Relaxed structures from a DFT study of an adlayer of atomic Br on Si-terminated TiSi(210) (axes b < c < a)

They can include metastable forms and reference structures, such as a clean host or a free molecule. Learned potentials proposed many of the starting structures, and made any amorphous part.

A slab (12 Br, 32 Si and 32 Ti atoms), relaxed in rev-vdW-DF2 with the first 36 atoms held:
76
Lattice="10.9641 0 0 -4.5495 8.8918 0 0 0 25" pbc="T T F"
Si -0.157 1.901 6
Si 4.657 3.206 6
Si -2.432 6.347 6
Si 2.382 7.652 6
Ti 2.087 3.151 6.142
Ti 6.984 4.295 6.142
Ti -0.188 7.597 6.142
Ti 4.709 8.741 6.142
Ti 1.447 0.019 6.636
Ti 6.344 1.162 6.636
Ti -0.828 4.465 6.636
Ti 4.069 5.608 6.636
Si 3.774 1.107 6.778
Si 8.588 2.413 6.778
Si 1.499 5.553 6.778
Si 6.313 6.859 6.778
Si 8.401 0.67 8.426
Si 2.251 1.975 8.426
Si 6.126 5.116 8.426
Si -0.024 6.421 8.426
Ti -0.319 1.92 8.568
Ti 4.578 3.064 8.568
Ti -2.594 6.366 8.568
Ti 2.303 7.51 8.568
Ti 7.73 3.234 9.062
Ti 1.663 4.377 9.062
Ti 5.455 7.68 9.062
Ti -0.612 8.823 9.062
Si 6.182 1.181 9.204
Si -0.907 4.322 9.204
Si 3.907 5.627 9.204
Si -3.182 8.768 9.204
Si -0.155 0.744 10.852
Si 3.72 3.885 10.852
Si -2.43 5.19 10.852
Si 1.445 8.331 10.852
Ti 8.239 0.717 10.99
Ti 2.197 1.815 10.99
Ti 5.964 5.163 10.99
Ti -0.078 6.261 10.99
Ti 5.326 1.993 11.517
Ti -0.747 3.153 11.514
Ti 3.051 6.439 11.517
Ti -3.022 7.599 11.514
Si 7.646 3.112 11.653
Si 1.515 4.379 11.651
Si 5.371 7.558 11.653
Si -0.76 8.825 11.651
Si 1.336 2.621 13.287
Si 6.115 3.995 13.29
Si -0.939 7.067 13.287
Si 3.84 8.441 13.29
Ti -0.146 0.571 13.378
Ti 3.583 3.996 13.379
Ti -2.421 5.017 13.378
Ti 1.309 8.442 13.379
Ti 3.037 0.731 13.956
Ti 7.851 2.036 13.958
Ti 0.762 5.177 13.956
Ti 5.576 6.482 13.958
Si 5.223 2.15 14.479
Si -0.681 2.977 14.479
Si 2.949 6.596 14.479
Si -2.956 7.424 14.479
Br 8.099 4.131 15.626
Br 2.605 4.152 15.626
Br 0.331 8.598 15.626
Br 5.824 8.577 15.626
Br 7.838 1.083 16.181
Br 2.254 1.273 16.18
Br 5.563 5.529 16.181
Br -0.021 5.719 16.179
Br 5.178 2.584 16.956
Br -0.355 2.691 16.96
Br 2.903 7.029 16.956
Br -2.63 7.136 16.961

A slab (12 Br, 32 Si and 32 Ti atoms), relaxed in rev-vdW-DF2 with the first 36 atoms held:
76
Lattice="10.9641 0 0 -4.5495 8.8918 0 0 0 25" pbc="T T F"
Si -0.157 1.901 6
Si 4.657 3.206 6
Si -2.432 6.347 6
Si 2.382 7.652 6
Ti 2.087 3.151 6.142
Ti 6.984 4.295 6.142
Ti -0.188 7.597 6.142
Ti 4.709 8.741 6.142
Ti 1.447 0.019 6.636
Ti 6.344 1.162 6.636
Ti -0.828 4.465 6.636
Ti 4.069 5.608 6.636
Si 3.774 1.107 6.778
Si 8.588 2.413 6.778
Si 1.499 5.553 6.778
Si 6.313 6.859 6.778
Si 8.401 0.67 8.426
Si 2.251 1.975 8.426
Si 6.126 5.116 8.426
Si -0.024 6.421 8.426
Ti -0.319 1.92 8.568
Ti 4.578 3.064 8.568
Ti -2.594 6.366 8.568
Ti 2.303 7.51 8.568
Ti 7.73 3.234 9.062
Ti 1.663 4.377 9.062
Ti 5.455 7.68 9.062
Ti -0.612 8.823 9.062
Si 6.182 1.181 9.204
Si -0.907 4.322 9.204
Si 3.907 5.627 9.204
Si -3.182 8.768 9.204
Si -0.155 0.744 10.852
Si 3.72 3.885 10.852
Si -2.43 5.19 10.852
Si 1.445 8.331 10.852
Ti 8.239 0.718 10.99
Ti 2.197 1.815 10.99
Ti 5.964 5.163 10.991
Ti -0.078 6.261 10.99
Ti 5.325 1.993 11.516
Ti -0.748 3.153 11.514
Ti 3.05 6.438 11.517
Ti -3.023 7.599 11.513
Si 7.645 3.112 11.653
Si 1.514 4.378 11.651
Si 5.37 7.558 11.653
Si -0.761 8.825 11.651
Si 1.336 2.62 13.288
Si 6.114 3.995 13.29
Si -0.939 7.067 13.287
Si 3.839 8.441 13.29
Ti -0.147 0.571 13.378
Ti 3.583 3.995 13.378
Ti -2.421 5.016 13.378
Ti 1.308 8.442 13.379
Ti 3.037 0.731 13.956
Ti 7.85 2.037 13.958
Ti 0.761 5.177 13.955
Ti 5.575 6.482 13.958
Si 5.224 2.149 14.48
Si -0.682 2.977 14.478
Si 2.948 6.595 14.48
Si -2.957 7.423 14.478
Br 8.097 4.131 15.626
Br 2.605 4.151 15.626
Br 0.33 8.596 15.627
Br 5.822 8.577 15.626
Br 7.836 1.083 16.181
Br 2.253 1.272 16.179
Br 5.562 5.529 16.181
Br -0.022 5.718 16.179
Br 5.177 2.583 16.955
Br -0.357 2.691 16.959
Br 2.902 7.028 16.957
Br -2.633 7.137 16.959

A slab (12 Br, 32 Si and 32 Ti atoms), relaxed in rev-vdW-DF2 with the first 36 atoms held:
76
Lattice="10.9641 0 0 -4.5495 8.8918 0 0 0 25" pbc="T T F"
Si -0.157 1.901 6
Si 4.657 3.206 6
Si -2.432 6.347 6
Si 2.382 7.652 6
Ti 2.087 3.151 6.142
Ti 6.984 4.295 6.142
Ti -0.188 7.597 6.142
Ti 4.709 8.741 6.142
Ti 1.447 0.019 6.636
Ti 6.344 1.162 6.636
Ti -0.828 4.465 6.636
Ti 4.069 5.608 6.636
Si 3.774 1.107 6.778
Si 8.588 2.413 6.778
Si 1.499 5.553 6.778
Si 6.313 6.859 6.778
Si 8.401 0.67 8.426
Si 2.251 1.975 8.426
Si 6.126 5.116 8.426
Si -0.024 6.421 8.426
Ti -0.319 1.92 8.568
Ti 4.578 3.064 8.568
Ti -2.594 6.366 8.568
Ti 2.303 7.51 8.568
Ti 7.73 3.234 9.062
Ti 1.663 4.377 9.062
Ti 5.455 7.68 9.062
Ti -0.612 8.823 9.062
Si 6.182 1.181 9.204
Si -0.907 4.322 9.204
Si 3.907 5.627 9.204
Si -3.182 8.768 9.204
Si -0.155 0.744 10.852
Si 3.72 3.885 10.852
Si -2.43 5.19 10.852
Si 1.445 8.331 10.852
Ti 8.237 0.704 10.98
Ti 2.19 1.812 10.993
Ti 5.967 5.179 10.973
Ti -0.09 6.26 10.995
Ti 5.316 1.985 11.462
Ti -0.729 3.163 11.509
Ti 3.065 6.457 11.513
Ti -3.03 7.587 11.48
Si 7.665 3.084 11.636
Si -0.773 8.796 11.606
Si 1.532 4.404 11.675
Si 5.369 7.577 11.655
Si 6.156 3.985 13.193
Si 1.314 2.66 13.263
Si -0.96 7.07 13.303
Ti 1.266 8.422 13.336
Si 3.805 8.46 13.293
Ti -2.423 4.982 13.361
Ti -0.123 0.562 13.489
Ti 3.613 4.024 13.608
Ti 2.999 0.712 13.862
Ti 5.517 6.447 13.899
Ti 7.788 2.047 14.029
Ti 0.727 5.186 14
Si 5.223 2.025 14.085
Si -3.027 7.353 14.395
Si 2.838 6.685 14.512
Si -0.714 2.983 14.556
Br 8.108 4.221 15.608
Br 0.184 8.889 15.618
Br 2.275 4.046 15.735
Br 5.468 8.38 15.658
Br 1.766 1.114 15.893
Br 5.19 4.922 15.862
Br -0.106 5.95 16.179
Br 7.431 1.359 16.365
Br -2.932 7.037 16.883
Br 2.879 7.044 16.885
Br -0.517 2.772 17.048
Br 3.338 1.854 18.089

A slab (12 Br, 32 Si and 32 Ti atoms), relaxed in rev-vdW-DF2 with the first 36 atoms held:
76
Lattice="10.9641 0 0 -4.5495 8.8918 0 0 0 25" pbc="T T F"
Si -0.157 1.901 6
Si 4.657 3.206 6
Si -2.432 6.347 6
Si 2.382 7.652 6
Ti 2.087 3.151 6.142
Ti 6.984 4.295 6.142
Ti -0.188 7.597 6.142
Ti 4.709 8.741 6.142
Ti 1.447 0.019 6.636
Ti 6.344 1.162 6.636
Ti -0.828 4.465 6.636
Ti 4.069 5.608 6.636
Si 3.774 1.107 6.778
Si 8.588 2.413 6.778
Si 1.499 5.553 6.778
Si 6.313 6.859 6.778
Si 8.401 0.67 8.426
Si 2.251 1.975 8.426
Si 6.126 5.116 8.426
Si -0.024 6.421 8.426
Ti -0.319 1.92 8.568
Ti 4.578 3.064 8.568
Ti -2.594 6.366 8.568
Ti 2.303 7.51 8.568
Ti 7.73 3.234 9.062
Ti 1.663 4.377 9.062
Ti 5.455 7.68 9.062
Ti -0.612 8.823 9.062
Si 6.182 1.181 9.204
Si -0.907 4.322 9.204
Si 3.907 5.627 9.204
Si -3.182 8.768 9.204
Si -0.155 0.744 10.852
Si 3.72 3.885 10.852
Si -2.43 5.19 10.852
Si 1.445 8.331 10.852
Ti 8.239 0.717 10.99
Ti 2.197 1.815 10.99
Ti 5.964 5.162 10.989
Ti -0.078 6.262 10.99
Ti 5.326 1.993 11.517
Ti -0.748 3.154 11.513
Ti 3.051 6.439 11.515
Ti -3.021 7.599 11.514
Si 7.646 3.112 11.653
Si 1.514 4.38 11.652
Si 5.372 7.557 11.654
Si -0.76 8.825 11.651
Si 1.334 2.622 13.288
Si 6.114 3.996 13.289
Si -0.939 7.068 13.287
Si 3.842 8.439 13.289
Ti -0.146 0.572 13.379
Ti 3.583 3.996 13.38
Ti -2.423 5.019 13.38
Ti 1.31 8.443 13.379
Ti 3.035 0.732 13.955
Ti 7.851 2.034 13.956
Ti 0.762 5.176 13.958
Ti 5.575 6.482 13.961
Si 5.224 2.15 14.481
Si -0.684 2.978 14.484
Si 2.947 6.593 14.479
Si -2.955 7.427 14.479
Br 2.605 4.148 15.627
Br 8.096 4.131 15.625
Br 0.328 8.598 15.624
Br 5.822 8.575 15.627
Br 7.838 1.078 16.175
Br 2.25 1.271 16.18
Br 5.557 5.528 16.186
Br -0.02 5.72 16.18
Br 5.182 2.58 16.955
Br -0.361 2.692 16.965
Br 2.897 7.026 16.959
Br -2.63 7.137 16.962

A slab (32 Si and 32 Ti atoms), relaxed in rev-vdW-DF2 with the first 36 atoms held:
64
Lattice="10.9641 0 0 -4.5495 8.8918 0 0 0 25" pbc="T T F"
Si -0.157 1.901 6
Si 4.657 3.206 6
Si -2.432 6.347 6
Si 2.382 7.652 6
Ti 2.087 3.151 6.142
Ti 6.984 4.295 6.142
Ti -0.188 7.597 6.142
Ti 4.709 8.741 6.142
Ti 1.447 0.019 6.636
Ti 6.344 1.162 6.636
Ti -0.828 4.465 6.636
Ti 4.069 5.608 6.636
Si 3.774 1.107 6.778
Si 8.588 2.413 6.778
Si 1.499 5.553 6.778
Si 6.313 6.859 6.778
Si 8.401 0.67 8.426
Si 2.251 1.975 8.426
Si 6.126 5.116 8.426
Si -0.024 6.421 8.426
Ti -0.319 1.92 8.568
Ti 4.578 3.064 8.568
Ti -2.594 6.366 8.568
Ti 2.303 7.51 8.568
Ti 7.73 3.234 9.062
Ti 1.663 4.377 9.062
Ti 5.455 7.68 9.062
Ti -0.612 8.823 9.062
Si 6.182 1.181 9.204
Si -0.907 4.322 9.204
Si 3.907 5.627 9.204
Si -3.182 8.768 9.204
Si -0.155 0.744 10.852
Si 3.72 3.885 10.852
Si -2.43 5.19 10.852
Si 1.445 8.331 10.852
Ti 8.228 0.699 11.039
Ti 2.174 1.818 11.04
Ti 5.953 5.145 11.039
Ti -0.101 6.264 11.04
Ti 5.317 1.997 11.509
Ti -0.751 3.141 11.508
Ti 3.042 6.443 11.509
Ti -3.026 7.587 11.508
Si 7.617 3.14 11.629
Si 1.52 4.34 11.628
Si 5.342 7.586 11.629
Si -0.755 8.786 11.627
Ti -0.214 0.628 13.353
Ti 3.589 3.911 13.354
Ti -2.489 5.073 13.353
Ti 1.314 8.356 13.354
Si 1.306 2.721 13.529
Si 6.176 3.916 13.527
Si -0.969 7.167 13.528
Si 3.901 8.362 13.527
Ti 2.938 0.822 13.77
Ti 7.865 1.903 13.77
Ti 0.663 5.268 13.77
Ti 5.59 6.349 13.77
Si 5.236 1.831 14.185
Si -0.938 3.18 14.184
Si 2.96 6.277 14.184
Si -3.213 7.626 14.184
